Relaxed point defects in Cu7Zn5 (P-1)

Each is one defect in a periodic cell, named by the atoms that it adds and removes. Nearby atoms may have rearranged, and its site needn't be the most stable one. Unless it was free, the lattice is the bulk crystal's, which may come from another functional.

One interstitial H atom (Cu28HZn20), relaxed in r2SCAN with the lattice free:
49
Lattice="2.6357 3.5546 -6.3504 6.6346 1.5963 6.3466 2.3933 -6.66 -6.321" pbc="T T T"
Zn 4.158 -4.272 -10.569
Zn 6.483 -2.974 -10.598
Zn 3.401 -0.362 -8.46
Cu 3.332 -2.918 -8.443
Zn 5.615 -1.676 -8.435
Cu 7.083 -1.526 -6.352
Cu 4.719 -5.363 -6.323
Zn 2.486 -4.095 -6.339
Cu 4.786 -2.822 -6.348
Cu 2.52 -1.543 -6.344
Cu 4.811 -0.263 -6.331
Cu 9.399 -0.246 -6.328
Zn 7.073 1.012 -6.309
Zn 3.971 -1.429 -4.253
Zn 8.543 -1.387 -4.265
Cu 10.852 -0.126 -4.254
Cu 3.896 -3.998 -4.232
Cu 8.484 -3.968 -4.215
Zn 1.65 -2.725 -4.223
Zn 6.211 -2.717 -4.24
Cu 1.717 -0.169 -4.243
Cu 6.275 -0.172 -4.224
Cu 4.027 1.11 -4.226
Cu 8.595 1.147 -4.231
Zn 6.332 2.398 -4.225
Cu 7.708 -2.613 -2.168
Zn 5.283 -3.974 -2.146
Cu 3.079 -2.649 -2.111
Cu 0.823 -1.37 -2.107
Cu 5.37 -1.35 -2.104
Zn 3.128 -0.11 -2.081
Zn 7.722 -0.052 -2.096
Zn 0.894 1.178 -2.122
Zn 5.46 1.188 -2.102
Cu 3.198 2.457 -2.133
Cu 7.775 2.5 -2.127
Cu 5.507 3.731 -2.112
H 6.423 -2.422 -1.081
Cu 9.026 -5.05 0.01
Cu 2.241 -1.264 -0.005
Cu 6.863 -1.191 0.034
Cu 4.573 0.016 0.009
Cu 6.897 1.341 0.007
Zn 4.638 2.576 -0.008
Zn 9.211 2.61 -0.006
Cu 6.956 3.87 -0.023
Zn 6.036 0.161 2.087
Cu 3.768 1.388 2.088
Zn 5.189 1.467 4.242
